Relaxed structures: Pm-3m TbHg(100) on 4H SiC(11-20)

4 cells of TbHg(100) on 1 of SiC(11-20), with [011] along [1-100]; the film is strained by +1.9% and −3.7% in the plane and +1.5% along its normal. The learned potential PET-MAD placed the film on the substrate, for up to three pairs of terminations. DFT then relaxed up to 6 Å on each side of the interface, with the rest of the substrate held and the rest of the film rigid, and the same atoms of each slab alone.

The interface (48 C, 16 Hg, 48 Si and 16 Tb atoms), relaxed in r2SCAN+rVV10:
128
Lattice="5.3243 0 0 0 10.0628 0 0 0 46.08" pbc="T T F"
C 2.645 1.851 7.111
C 2.679 6.88 7.115
C 0.902 4.351 7.192
C 4.418 9.383 7.194
Si 2.85 0.123 7.353
Si 1.081 2.62 7.38
Si 2.468 5.153 7.356
Si 4.242 7.652 7.382
C 5.302 1.866 8.649
Si 3.545 2.509 8.602
C 3.55 4.388 8.646
Si 5.302 5.022 8.627
C 0.02 6.898 8.649
Si 1.777 7.544 8.602
C 1.769 9.423 8.646
Si 0.018 10.053 8.63
C 2.665 1.886 10.187
Si 0.885 2.518 10.217
C 0.871 4.41 10.198
Si 2.649 5.029 10.213
C 2.658 6.919 10.185
Si 4.438 7.549 10.218
C 4.45 9.441 10.201
Si 2.672 10.06 10.214
C 5.322 1.882 11.738
Si 3.547 2.513 11.731
C 3.547 4.406 11.735
Si 5.322 5.027 11.737
C 0.002 6.913 11.738
Si 1.776 7.545 11.731
C 1.777 9.437 11.735
Si 0.002 10.059 11.737
C 2.662 1.884 13.272
Si 0.887 2.515 13.272
C 0.887 4.407 13.272
Si 2.662 5.03 13.272
C 2.662 6.916 13.272
Si 4.437 7.546 13.272
C 4.437 9.438 13.272
Si 2.662 10.062 13.272
C 0 1.884 14.809
Si 3.549 2.515 14.809
C 3.549 4.407 14.809
Si 0 5.03 14.809
C 0 6.916 14.809
Si 1.775 7.546 14.809
C 1.775 9.438 14.809
Si 0 10.062 14.809
C 2.662 1.884 16.346
Si 0.887 2.515 16.346
C 0.887 4.407 16.346
Si 2.662 5.03 16.346
C 2.662 6.916 16.346
Si 4.437 7.546 16.346
C 4.437 9.438 16.346
Si 2.662 10.062 16.346
C 0 1.884 17.883
Si 3.549 2.515 17.883
C 3.549 4.407 17.883
Si 0 5.03 17.883
C 0 6.916 17.883
Si 1.775 7.546 17.883
C 1.775 9.438 17.883
Si 0 10.062 17.883
Si 2.665 -0.001 19.417
C 2.66 1.885 19.411
Si 0.885 2.516 19.424
C 0.884 4.407 19.419
Si 2.66 5.031 19.428
C 2.668 6.915 19.416
Si 4.442 7.546 19.427
C 4.439 9.438 19.421
Si 3.549 2.524 20.937
Si 0.01 0.002 20.951
C 5.319 1.887 20.967
C 3.539 4.412 20.978
Si 5.318 5.031 20.956
C 0.013 6.915 20.968
Si 1.789 7.541 20.955
C 1.78 9.433 20.951
C 2.632 1.876 22.436
Si 2.659 -0.001 22.491
Si 0.864 2.531 22.531
C 0.867 4.412 22.49
Si 2.648 5.023 22.547
C 2.688 6.916 22.493
Si 4.471 7.523 22.53
C 4.433 9.422 22.484
Si 3.505 2.469 23.95
Si 5.294 0.047 24.002
Si 5.209 5.061 23.984
Si 1.769 7.639 23.994
C 1.821 9.485 24.041
C 0.024 1.919 24.087
C 3.479 4.397 24.12
C 0.041 6.926 24.111
Tb 4.082 8.158 25.794
Tb 1.77 0.952 25.871
Tb 1.884 5.534 25.852
Tb 4.578 3.31 26.151
Hg 4.438 0.663 27.896
Hg 1.604 8.264 27.867
Hg 4.469 5.808 28.003
Hg 1.815 3.249 28.06
Tb 1.767 0.68 29.71
Tb 1.769 5.795 29.738
Tb 4.45 3.215 29.779
Tb 4.384 8.291 29.767
Hg 4.418 0.723 31.585
Hg 1.755 3.239 31.585
Hg 4.418 5.755 31.585
Hg 1.755 8.27 31.585
Tb 1.755 0.723 33.459
Tb 4.418 3.239 33.459
Tb 1.755 5.755 33.459
Tb 4.418 8.27 33.459
Hg 4.422 0.727 35.346
Hg 1.76 3.243 35.346
Hg 4.422 5.759 35.346
Hg 1.76 8.274 35.346
Tb 1.756 0.719 37.232
Tb 4.418 3.234 37.232
Tb 1.756 5.75 37.232
Tb 4.418 8.266 37.232
Hg 4.413 0.718 38.925
Hg 1.751 3.233 38.925
Hg 4.413 5.749 38.925
Hg 1.751 8.265 38.925

The slab of 4H SiC(11-20) alone (48 C and 48 Si atoms), relaxed in r2SCAN+rVV10:
96
Lattice="5.3243 0 0 0 10.0628 0 0 0 30.24" pbc="T T F"
C 2.645 1.851 6.653
C 0.902 4.351 6.735
C 2.679 6.88 6.657
C 4.418 9.383 6.736
Si 2.85 0.123 6.895
Si 1.081 2.62 6.922
Si 2.468 5.153 6.898
Si 4.242 7.652 6.924
Si 3.545 2.509 8.144
Si 1.777 7.544 8.145
C 5.302 1.866 8.191
C 3.55 4.388 8.189
Si 5.302 5.022 8.17
C 0.02 6.898 8.191
C 1.769 9.423 8.188
Si 0.018 10.053 8.172
C 2.665 1.886 9.729
C 0.871 4.41 9.741
C 2.658 6.919 9.728
C 4.45 9.441 9.744
Si 0.885 2.518 9.759
Si 2.649 5.029 9.756
Si 4.438 7.549 9.76
Si 2.672 10.06 9.756
C 5.322 1.882 11.28
Si 3.547 2.513 11.273
C 3.547 4.406 11.277
Si 5.322 5.027 11.279
C 0.002 6.913 11.28
Si 1.776 7.545 11.274
C 1.777 9.437 11.277
Si 0.002 10.059 11.28
C 2.662 1.884 12.814
Si 0.887 2.515 12.814
C 0.887 4.407 12.814
Si 2.662 5.03 12.814
C 2.662 6.916 12.814
Si 4.437 7.546 12.814
C 4.437 9.438 12.814
Si 2.662 10.062 12.814
C 0 1.884 14.351
Si 3.549 2.515 14.351
C 3.549 4.407 14.351
Si 0 5.03 14.351
C 0 6.916 14.351
Si 1.775 7.546 14.351
C 1.775 9.438 14.351
Si 0 10.062 14.351
C 2.662 1.884 15.888
Si 0.887 2.515 15.888
C 0.887 4.407 15.888
Si 2.662 5.03 15.888
C 2.662 6.916 15.888
Si 4.437 7.546 15.888
C 4.437 9.438 15.888
Si 2.662 10.062 15.888
C 0 1.884 17.425
Si 3.549 2.515 17.425
C 3.549 4.407 17.425
Si 0 5.03 17.425
C 0 6.916 17.425
Si 1.775 7.546 17.425
C 1.775 9.438 17.425
Si 0 10.062 17.425
C 2.659 1.882 18.961
Si 0.883 2.512 18.971
C 0.886 4.405 18.966
Si 2.661 5.028 18.962
C 2.665 6.913 18.96
Si 4.441 7.544 18.971
C 4.438 9.437 18.966
Si 2.663 10.059 18.961
Si 0.012 0.002 20.494
C 0.006 1.89 20.513
Si 3.549 2.516 20.489
C 3.535 4.408 20.494
Si 5.312 5.033 20.494
C 5.318 6.922 20.513
Si 1.775 7.547 20.489
C 1.789 9.44 20.494
C 2.642 1.86 22.048
C 2.682 6.892 22.048
Si 0.882 2.504 22.112
C 0.895 4.388 22.064
Si 2.652 5.013 22.072
Si 4.443 7.535 22.112
C 4.429 9.419 22.064
Si 2.672 10.044 22.072
Si 3.739 2.604 23.328
Si 1.585 7.635 23.328
Si 0.173 0.108 23.375
Si 5.152 5.139 23.376
C 3.577 4.337 23.511
C 1.747 9.368 23.511
C 5.319 1.847 23.607
C 0.005 6.878 23.607

The strained slab of Pm-3m TbHg(100) alone (16 Hg and 16 Tb atoms), relaxed in r2SCAN+rVV10:
32
Lattice="5.3243 0 0 0 10.0628 0 0 0 25.92" pbc="T T F"
Tb 1.788 0.726 6.622
Tb 4.45 3.244 6.622
Tb 1.788 5.751 6.621
Tb 4.45 8.264 6.622
Hg 4.45 0.723 8.241
Hg 1.787 8.27 8.246
Hg 1.786 3.238 8.257
Hg 4.449 5.754 8.263
Tb 1.787 0.721 10.244
Tb 4.448 3.235 10.244
Tb 1.786 5.756 10.245
Tb 4.448 8.274 10.244
Hg 4.447 0.723 12.06
Hg 1.785 3.239 12.06
Hg 4.447 5.755 12.06
Hg 1.785 8.27 12.06
Tb 1.785 0.723 13.935
Tb 4.447 3.239 13.935
Tb 1.785 5.755 13.935
Tb 4.447 8.27 13.935
Hg 4.451 0.727 15.822
Hg 1.789 3.243 15.822
Hg 4.451 5.759 15.822
Hg 1.789 8.274 15.822
Tb 1.786 0.719 17.707
Tb 4.448 3.234 17.707
Tb 1.786 5.75 17.707
Tb 4.448 8.266 17.707
Hg 4.443 0.718 19.4
Hg 1.78 3.233 19.4
Hg 4.443 5.749 19.4
Hg 1.78 8.265 19.4
